Relaxed surfaces of LiPd7 (Fm-3m)

Miller indices refer to the conventional cell with roughly a = 7.7 Å. A slab's termination, or an adsorbate's site, needn't be the most stable one. Unless it was free, the lattice is the bulk crystal's, which may come from another functional.

A (111) slab (2 Li and 14 Pd atoms), relaxed in RPBE with the first 8 atoms held:
16
Lattice="5.5896 0 0 -2.7948 4.8407 0 0 0 21.1258" pbc="T T F"
Pd 1.388 0.801 5.903
Pd 4.202 0.801 5.903
Pd 0 3.227 5.863
Pd 2.795 3.238 5.903
Li 0 0 8.172
Pd 2.795 0 8.172
Pd -1.397 2.42 8.172
Pd 1.397 2.42 8.172
Pd 0 1.613 10.431
Pd 2.795 1.614 10.426
Pd -1.398 4.034 10.431
Pd 1.398 4.034 10.431
Pd 1.4 0.808 12.702
Pd 4.189 0.808 12.702
Li 0 3.227 12.701
Pd 2.795 3.224 12.702

A (111) slab with H added as an adsorbate (1 H, 2 Li and 14 Pd atoms), relaxed in RPBE with the first 8 atoms held:
17
Lattice="5.5896 0 0 -2.7948 4.8407 0 0 0 21.1258" pbc="T T F"
Pd 1.388 0.801 5.903
Pd 4.202 0.801 5.903
Pd 0 3.227 5.863
Pd 2.795 3.238 5.903
Li 0 0 8.172
Pd 2.795 0 8.172
Pd -1.397 2.42 8.172
Pd 1.397 2.42 8.172
Pd 0 1.613 10.441
Pd -1.398 4.034 10.441
Pd 1.398 4.034 10.441
Pd 2.795 1.614 10.452
Pd 1.416 0.818 12.738
Pd 4.173 0.818 12.738
Li 0 3.227 12.743
Pd 2.795 3.205 12.738
H 0 0 13.541

A (111) slab with H added as an adsorbate (1 H, 2 Li and 14 Pd atoms), relaxed in RPBE with the first 8 atoms held:
17
Lattice="5.5896 0 0 -2.7948 4.8407 0 0 0 21.1258" pbc="T T F"
Pd 1.388 0.801 5.903
Pd 4.202 0.801 5.903
Pd 0 3.227 5.863
Pd 2.795 3.238 5.903
Li 0 0 8.172
Pd 2.795 0 8.172
Pd -1.397 2.42 8.172
Pd 1.397 2.42 8.172
Pd 0 1.61 10.442
Pd 2.795 1.614 10.442
Pd -1.4 4.036 10.442
Pd 1.4 4.036 10.442
Pd 1.388 0.801 12.748
Pd 4.202 0.801 12.748
Li 0 3.227 12.745
Pd 2.795 3.239 12.748
H 2.795 1.614 13.586

A (111) slab with H added as an adsorbate (1 H, 2 Li and 14 Pd atoms), relaxed in RPBE with the first 8 atoms held:
17
Lattice="5.5896 0 0 -2.7948 4.8407 0 0 0 21.1258" pbc="T T F"
Pd 1.388 0.801 5.903
Pd 4.202 0.801 5.903
Pd 0 3.227 5.863
Pd 2.795 3.238 5.903
Li 0 0 8.172
Pd 2.795 0 8.172
Pd -1.397 2.42 8.172
Pd 1.397 2.42 8.172
Pd 0 1.61 10.439
Pd 2.796 1.614 10.449
Pd -1.401 4.036 10.439
Pd 1.394 4.032 10.463
Pd 1.391 0.803 12.717
Pd 4.187 0.791 12.747
Pd 2.777 3.231 12.747
Li -0.061 3.193 12.793
H 3.716 2.147 13.719

A (111) slab with S added as an adsorbate (2 Li, 14 Pd and 1 S atoms), relaxed in RPBE with the first 8 atoms held:
17
Lattice="5.5896 0 0 -2.7948 4.8407 0 0 0 21.1258" pbc="T T F"
Pd 1.388 0.801 5.903
Pd 4.202 0.801 5.903
Pd 0 3.227 5.863
Pd 2.795 3.238 5.903
Li 0 0 8.172
Pd 2.795 0 8.172
Pd -1.397 2.42 8.172
Pd 1.397 2.42 8.172
Pd 0 1.615 10.446
Pd -1.395 4.033 10.447
Pd 1.397 4.033 10.446
Pd 2.795 1.613 10.48
Pd 1.434 0.828 12.759
Pd 4.156 0.828 12.758
Li -0.001 3.228 12.798
Pd 2.795 3.185 12.759
S 0 0 14.312

A (111) slab with S added as an adsorbate (2 Li, 14 Pd and 1 S atoms), relaxed in RPBE with the first 8 atoms held:
17
Lattice="5.5896 0 0 -2.7948 4.8407 0 0 0 21.1258" pbc="T T F"
Pd 1.388 0.801 5.903
Pd 4.202 0.801 5.903
Pd 0 3.227 5.863
Pd 2.795 3.238 5.903
Li 0 0 8.172
Pd 2.795 0 8.172
Pd -1.397 2.42 8.172
Pd 1.397 2.42 8.172
Pd 2.793 1.613 10.428
Pd -0.002 1.61 10.465
Pd -1.402 4.034 10.465
Pd 1.399 4.035 10.464
Pd 1.362 0.786 12.764
Pd 4.219 0.786 12.764
Li -0.004 3.225 12.817
Pd 2.791 3.261 12.764
S 2.791 1.611 14.332
